Relaxed point defects in Ca6HfO8 (Fm-3m)

Each is one defect in a periodic cell, named by the atoms that it adds and removes. Nearby atoms may have rearranged, and its site needn't be the most stable one. Unless it was free, the lattice is the bulk crystal's, which may come from another functional.

Zr in place of one Ca atom (Ca23Hf4O32Zr, atomic moments summing to 1.3 μB), loosely relaxed in r2SCAN:
60
Lattice="0 9.5289 0 -9.5289 0 0 0 0 9.5289" pbc="T T T"
Ca -7.154 2.388 0.016
Ca -2.37 2.39 0.02
Ca -7.137 7.151 0.003
Ca -2.392 7.15 0.003
O 0 7.458 0.018
O -9.525 2.125 0.078
O -0.005 0.087 2.117
O -4.763 4.768 2.082
Ca -7.16 0.023 2.386
Ca -2.375 0.019 2.383
O -7.14 2.388 2.373
Ca -4.765 2.382 2.378
O -2.389 2.377 2.384
Zr 0 2.383 2.376
Ca -7.154 4.745 2.372
Ca -2.37 4.741 2.369
O -7.155 7.148 2.378
Ca -4.764 7.147 2.378
O -2.374 7.146 2.378
Ca 0 7.147 2.376
O -9.525 4.68 2.636
O -4.766 9.526 2.678
Ca -7.16 2.374 4.738
Ca -2.375 2.377 4.741
O -0.004 2.64 4.674
O 0 6.835 4.734
Hf -4.765 0 4.763
O -4.766 2.085 4.763
O -7.443 4.761 4.757
O -2.086 4.762 4.756
Hf 0 4.764 4.759
Ca -7.137 7.144 4.754
Ca -2.392 7.143 4.754
O -4.765 7.429 4.764
O -6.857 9.52 4.769
O -2.674 9.521 4.768
O 0 4.741 6.829
O -4.766 9.527 6.862
Ca -7.138 0.006 7.145
Ca -2.392 0.007 7.145
O -7.156 2.382 7.142
Ca -4.765 2.383 7.142
O -2.373 2.382 7.144
Ca 0 2.382 7.142
Ca -7.137 4.757 7.138
Ca -2.392 4.758 7.139
O -7.159 7.147 7.143
Ca -4.765 7.147 7.142
O -2.371 7.147 7.143
Ca 0 7.147 7.14
O -4.764 4.767 7.427
O 0 0.024 7.453
O -7.444 0.003 9.528
O -2.087 0.003 9.526
Hf -0.001 0 9.523
O -4.763 2.679 9.521
O -6.855 4.773 9.516
Hf -4.765 4.764 9.527
O -2.672 4.773 9.516
O -4.764 6.864 9.522

Zr in place of one Ca atom (Ca23Hf4O32Zr, charge -2, atomic moments summing to 1.3 μB), loosely relaxed in r2SCAN:
60
Lattice="0 9.5289 0 -9.5289 0 0 0 0 9.5289" pbc="T T T"
O -7.432 0.001 0.002
Hf -0.001 0.015 0.011
Ca -7.186 2.401 0.026
Ca -2.339 2.405 0.027
Ca -7.146 7.155 0.004
Ca -2.378 7.155 0.006
O -4.764 4.774 2.072
O -9.527 9.519 2.105
Ca -7.189 0.032 2.403
Ca -2.341 0.029 2.398
O -7.113 2.391 2.371
Ca -4.765 2.382 2.379
O -2.416 2.374 2.385
Zr 0 2.382 2.377
Ca -7.187 4.736 2.359
Ca -2.339 4.733 2.355
O -7.155 7.14 2.381
Ca -4.766 7.147 2.38
Ca -0.001 7.146 2.378
O -2.376 7.154 2.374
O -0.001 4.774 2.647
O -4.764 9.52 2.68
Ca -7.189 2.358 4.728
Ca -2.343 2.364 4.73
Hf 0.001 4.749 4.74
Ca -7.15 7.138 4.749
Hf -4.764 0.002 4.758
O -4.764 2.083 4.771
O 0 2.65 4.769
O -7.431 4.759 4.76
O -2.097 4.763 4.755
O -0.003 6.863 4.763
Ca -2.381 7.137 4.75
O -4.765 7.422 4.766
O -6.857 9.508 4.782
O -2.674 9.509 4.783
O -9.525 4.767 6.85
O -4.765 9.526 6.866
Ca -4.766 2.382 7.144
O -2.375 2.388 7.135
Ca -0.001 2.382 7.142
Ca -7.147 4.756 7.135
Ca -2.378 4.757 7.135
Ca -4.766 7.145 7.145
O -2.387 7.142 7.147
Ca -0.001 7.147 7.143
O -7.144 7.153 7.136
Ca -7.15 0.009 7.152
Ca -2.381 0.01 7.153
O -7.156 2.377 7.15
O -4.763 4.766 7.414
O -0.004 9.527 7.43
O -2.099 0.005 9.526
O -9.528 2.114 9.514
O -4.764 2.684 9.516
O -6.859 4.784 9.504
Hf -4.77 4.766 9.522
O -2.675 4.785 9.505
O -4.763 6.874 9.524
O -9.525 7.431 9.522

Zr in place of one Ca atom (Ca23Hf4O32Zr, charge -4), relaxed in r2SCAN:
60
Lattice="0 9.5289 0 -9.5289 0 0 0 0 9.5289" pbc="T T T"
O -2.102 0 0.002
Ca -7.197 2.406 0.047
Ca -2.312 2.403 0.045
Hf -4.753 4.758 0.003
Ca -7.159 7.164 0.014
Ca -2.352 7.164 0.015
Hf -9.519 0.081 0.083
O -4.754 4.778 2.073
O -9.517 9.478 2.189
Ca -7.191 0.047 2.399
Ca -2.306 0.051 2.403
Zr -9.509 2.388 2.379
O -7.069 2.379 2.38
Ca -4.748 2.382 2.379
O -2.423 2.384 2.374
Ca -7.196 4.713 2.355
Ca -2.311 4.714 2.357
Ca -9.517 7.149 2.381
O -7.127 7.141 2.379
Ca -4.754 7.146 2.377
O -2.38 7.151 2.377
O -9.514 4.823 2.558
O -4.747 9.514 2.684
Ca -7.192 2.363 4.711
Ca -2.305 2.36 4.706
Hf -9.519 4.679 4.666
Ca -7.158 7.13 4.742
Ca -2.349 7.129 4.742
Hf -4.759 0.008 4.754
O -4.747 2.08 4.775
O -9.517 2.572 4.818
O -7.407 4.766 4.756
O -2.103 4.76 4.759
O -9.517 6.857 4.76
O -4.754 7.417 4.769
O -6.852 9.496 4.793
O -2.665 9.495 4.796
O -9.522 4.765 6.843
O -4.754 9.52 6.873
Ca -9.517 2.383 7.142
O -7.128 2.381 7.148
Ca -4.754 2.383 7.142
O -2.379 2.384 7.137
Ca -7.16 4.746 7.124
Ca -2.351 4.747 7.124
Ca -9.518 7.146 7.143
O -7.135 7.148 7.142
Ca -4.756 7.147 7.141
O -2.374 7.146 7.144
Ca -7.157 0.017 7.159
Ca -2.349 0.019 7.161
O -9.516 -0.001 7.439
O -4.754 4.774 7.414
O -7.407 0.005 9.525
O -9.515 2.187 9.468
O -4.756 2.686 9.51
O -6.845 4.798 9.49
O -2.658 4.797 9.491
O -4.754 6.877 9.514
O -9.521 7.435 9.526

Zr in place of one Ca atom (Ca23Hf4O32Zr, charge -3, atomic moments summing to 0.7 μB), loosely relaxed in r2SCAN:
60
Lattice="0 9.5289 0 -9.5289 0 0 0 0 9.5289" pbc="T T T"
Hf -9.52 0.034 0.041
Ca -7.185 2.388 0.036
Ca -2.328 2.396 0.036
Ca -7.148 7.149 0.01
Ca -2.361 7.148 0.01
O -4.754 4.768 2.07
O -9.526 9.484 2.131
Ca -7.191 0.04 2.401
Ca -2.331 0.028 2.391
Zr -9.516 2.381 2.382
O -7.088 2.387 2.369
Ca -4.754 2.376 2.378
O -2.419 2.361 2.381
Ca -7.178 4.723 2.367
Ca -2.316 4.711 2.357
Ca -9.522 7.141 2.378
O -7.133 7.136 2.383
Ca -4.756 7.14 2.38
O -2.38 7.148 2.37
O -9.511 4.805 2.611
O -4.755 9.514 2.683
Ca -7.182 2.357 4.716
Ca -2.322 2.364 4.716
Hf -9.526 4.706 4.702
Ca -7.152 7.129 4.745
Ca -2.363 7.128 4.743
O -4.752 2.074 4.77
O -9.506 2.607 4.805
O -7.415 4.753 4.762
O -2.103 4.762 4.758
O -9.526 6.852 4.758
O -4.757 7.412 4.771
O -6.853 9.497 4.788
Hf -4.757 9.527 4.755
O -2.664 9.495 4.786
O -9.517 4.756 6.844
O -4.757 9.516 6.869
Ca -9.521 2.377 7.141
Ca -4.756 2.377 7.142
O -2.378 2.379 7.131
Ca -7.147 4.747 7.131
Ca -2.359 4.745 7.13
Ca -9.522 7.137 7.138
O -7.141 7.147 7.136
Ca -4.757 7.14 7.143
O -2.373 7.137 7.149
Ca -7.15 0.009 7.152
Ca -2.364 0.007 7.152
O -7.134 2.374 7.154
O -4.754 4.767 7.414
O -9.523 9.523 7.436
O -0.001 2.132 9.486
O -4.757 2.68 9.514
O -6.852 4.783 9.499
Hf -4.759 4.756 9.528
O -2.663 4.782 9.496
O -4.756 6.871 9.517
O -9.515 7.425 9.522
O -7.416 9.518 9.527
O -2.098 9.526 9.522

Zr in place of one Ca atom (Ca23Hf4O32Zr, charge -1, atomic moments summing to 1.9 μB), loosely relaxed in r2SCAN:
60
Lattice="0 9.5289 0 -9.5289 0 0 0 0 9.5289" pbc="T T T"
Hf 0 0.008 0.003
Ca -7.184 2.399 0.021
Ca -2.348 2.398 0.024
Ca -7.149 7.153 0.003
Ca -2.382 7.153 0.004
O -4.766 4.769 2.075
O -0.001 9.516 2.096
Ca -7.181 0.028 2.394
Ca -2.346 0.024 2.395
O -7.131 2.383 2.378
Ca -4.765 2.382 2.378
O -2.399 2.381 2.379
Zr 0 2.382 2.377
Ca -7.183 4.74 2.361
Ca -2.348 4.737 2.362
O -7.148 7.148 2.377
Ca -4.764 7.147 2.379
O -2.381 7.146 2.378
Ca 0 7.147 2.378
O 0 4.778 2.656
O -4.764 9.525 2.68
Ca -7.181 2.366 4.732
Ca -2.346 2.366 4.735
Hf -4.764 -0.001 4.761
O -4.764 2.081 4.765
O -0.001 2.661 4.775
O -7.437 4.763 4.758
O -2.091 4.762 4.758
Hf 0 4.757 4.75
O 0 6.863 4.76
Ca -7.147 7.14 4.752
Ca -2.38 7.141 4.753
O -4.765 7.426 4.765
O -6.855 9.512 4.778
O -2.675 9.512 4.778
O -0.001 4.765 6.853
O -4.765 9.526 6.863
Ca -7.148 0.008 7.149
Ca -2.38 0.007 7.148
O -7.148 2.383 7.142
Ca -4.765 2.383 7.142
O -2.381 2.382 7.143
Ca 0 2.382 7.142
Ca -7.149 4.758 7.136
Ca -2.382 4.756 7.135
O -7.148 7.148 7.142
Ca -4.765 7.147 7.143
O -2.381 7.146 7.143
Ca 0 7.147 7.142
O 0 0 7.429
O -4.765 4.768 7.421
O -7.438 0.003 9.526
O -2.092 0.002 9.527
O 0 2.104 9.508
O -4.765 2.684 9.521
O -6.854 4.782 9.507
Hf -4.764 4.766 9.523
O -2.674 4.782 9.507
O -4.765 6.869 9.522
O -0.001 7.431 9.525

Zr in place of one Ca atom (Ca23Hf4O32Zr, charge +1, atomic moments summing to 0.7 μB), loosely relaxed in r2SCAN:
60
Lattice="0 9.5289 0 -9.5289 0 0 0 0 9.5289" pbc="T T T"
O -7.444 0.012 0.004
O -2.079 0.015 0.005
O -4.759 2.672 0.004
O -9.524 7.47 0.027
O -9.521 2.132 0.156
O 0 0.158 2.122
O -4.758 4.754 2.086
Ca -7.144 0.005 2.39
Ca -2.383 0.002 2.39
O -7.229 2.39 2.371
Ca -4.763 2.383 2.376
O -2.293 2.377 2.382
Zr 0.001 2.385 2.372
Ca -7.135 4.766 2.362
Ca -2.377 4.761 2.359
Ca -9.524 7.145 2.372
O -7.161 7.149 2.377
Ca -4.76 7.148 2.377
O -2.358 7.147 2.377
O -9.519 4.613 2.626
O -4.762 0.012 2.67
O 0 2.634 4.586
O -4.762 2.094 4.746
O -7.443 4.753 4.746
O -2.079 4.752 4.745
O -9.523 6.825 4.718
Ca -7.14 2.37 4.757
Ca -2.385 2.369 4.759
Hf -9.526 4.769 4.757
Ca -7.127 7.141 4.759
Ca -2.39 7.138 4.758
O -4.759 7.435 4.756
O -6.852 9.526 4.762
Hf -4.761 9.525 4.765
O -2.673 9.524 4.764
O -9.524 4.726 6.814
O -4.76 0.005 6.855
Ca -7.128 0.001 7.146
Ca -2.391 0.001 7.147
Ca -9.524 2.384 7.142
O -7.162 2.383 7.141
Ca -4.759 2.383 7.139
O -2.356 2.382 7.142
Ca -7.128 4.765 7.131
Ca -2.391 4.764 7.131
Ca -9.526 7.147 7.137
O -7.158 7.147 7.142
Ca -4.761 7.148 7.141
O -2.364 7.147 7.142
O -4.759 4.761 7.431
O -9.524 0.04 7.465
Ca -7.134 2.394 9.523
Ca -2.382 2.399 9.526
O -6.847 4.769 9.517
Hf -4.758 4.769 9.52
O -2.668 4.772 9.516
O -4.759 6.859 9.526
Ca -7.128 7.155 9.526
Ca -2.391 7.156 9.525
Hf -9.525 9.525 9.522

Zr in place of one Ca atom (Ca47Hf8O64Zr, charge +2), relaxed in r2SCAN:
120
Lattice="-9.5289 0 9.5289 0 9.5289 9.5289 -9.5289 9.5289 0" pbc="T T T"
Hf 0.001 0.009 0.009
O -4.757 4.749 2.097
O -9.528 9.759 2.178
O -2.148 2.382 2.382
Zr 0 2.382 2.382
Ca -7.151 4.765 2.385
Ca -9.528 7.13 2.421
Ca -4.764 7.146 2.382
O -7.159 7.162 2.382
Ca -7.116 9.507 2.398
O -9.529 12.114 4.534
O -4.757 2.096 4.749
O -2.071 4.735 4.735
Ca -7.151 2.385 4.766
Hf -9.528 4.768 4.768
O -7.438 4.763 4.764
Hf 0 4.755 4.755
O -9.529 6.861 4.765
Ca -7.139 7.14 4.774
Ca -2.389 7.144 4.759
O -4.754 7.439 4.759
O -12.208 9.532 4.761
O -6.848 9.532 4.761
Hf -4.756 9.525 4.768
Ca -11.941 11.896 4.786
Ca -7.117 11.896 4.786
O -9.529 14.239 6.794
O -9.529 4.764 6.861
O -14.302 9.534 6.854
O -4.755 9.534 6.854
Ca -9.529 2.421 7.131
Ca -4.764 2.382 7.147
Ca -7.139 4.773 7.141
Ca -2.389 4.758 7.144
O -11.92 7.146 7.147
Ca -9.529 7.146 7.147
O -7.137 7.147 7.147
Ca -4.759 7.146 7.147
O -2.352 7.146 7.147
Ca 0 7.147 7.147
Ca -16.668 9.535 7.149
Ca -2.388 9.535 7.149
O -11.898 11.911 7.131
O -7.159 11.911 7.131
Ca -4.764 11.911 7.147
O -7.159 2.382 7.163
Ca -11.918 9.52 7.153
Ca -7.139 9.52 7.153
Ca -9.529 11.872 7.163
O -4.755 4.759 7.439
O -9.528 9.529 7.432
Ca -7.116 2.397 9.507
O -12.209 4.761 9.532
O -6.849 4.761 9.532
O -14.303 6.854 9.534
O -4.755 6.854 9.534
Ca -16.669 7.149 9.535
Ca -2.388 7.149 9.535
Ca -11.918 7.153 9.52
Ca -7.139 7.153 9.52
O -9.528 7.432 9.529
O -11.619 9.529 9.529
Hf -9.529 9.525 9.525
O -7.438 9.529 9.529
O -9.529 11.62 9.517
Ca -11.906 11.908 9.528
Ca -7.151 11.908 9.528
O -14.3 12.196 9.544
O -4.756 12.196 9.544
Hf -14.285 14.296 9.526
O -12.196 14.296 9.526
O -6.862 14.297 9.526
Hf -4.772 14.296 9.526
O -16.986 9.557 9.558
O -2.071 9.558 9.558
O -9.528 17.028 9.583
O -9.528 2.179 9.758
O -9.529 9.517 11.62
O -14.301 14.278 11.626
Ca -11.941 4.786 11.896
Ca -7.116 4.786 11.896
O -11.899 7.131 11.911
O -7.158 7.131 11.911
Ca -4.764 7.147 11.911
Ca -9.529 7.162 11.872
Ca -11.906 9.528 11.908
Ca -7.151 9.528 11.908
O -16.909 11.911 11.911
Ca -14.257 11.911 11.911
O -11.919 11.911 11.911
Ca -9.529 11.911 11.911
O -7.138 11.911 11.911
Ca -4.801 11.911 11.911
Ca -11.906 14.294 11.914
O -11.899 16.691 11.911
Ca -11.941 19.036 11.926
O -9.529 4.535 12.114
O -14.301 9.544 12.197
O -4.756 9.544 12.197
O -9.529 14.305 12.202
O -9.529 6.794 14.239
O -12.195 9.525 14.297
O -6.862 9.525 14.297
Hf -4.772 9.526 14.297
O -14.301 11.625 14.279
Ca -11.906 11.914 14.294
O -9.528 12.202 14.305
O -16.986 14.264 14.265
O -11.619 14.293 14.293
Ca -16.669 16.673 14.288
Ca -11.918 16.669 14.302
O -14.302 16.968 14.288
O -11.899 11.911 16.691
Ca -16.669 14.287 16.673
Ca -11.918 14.302 16.669
O -16.705 16.675 16.676
Ca -14.298 16.675 16.676
O -9.528 9.583 17.028
O -14.302 14.288 16.968
Ca -11.941 11.926 19.036
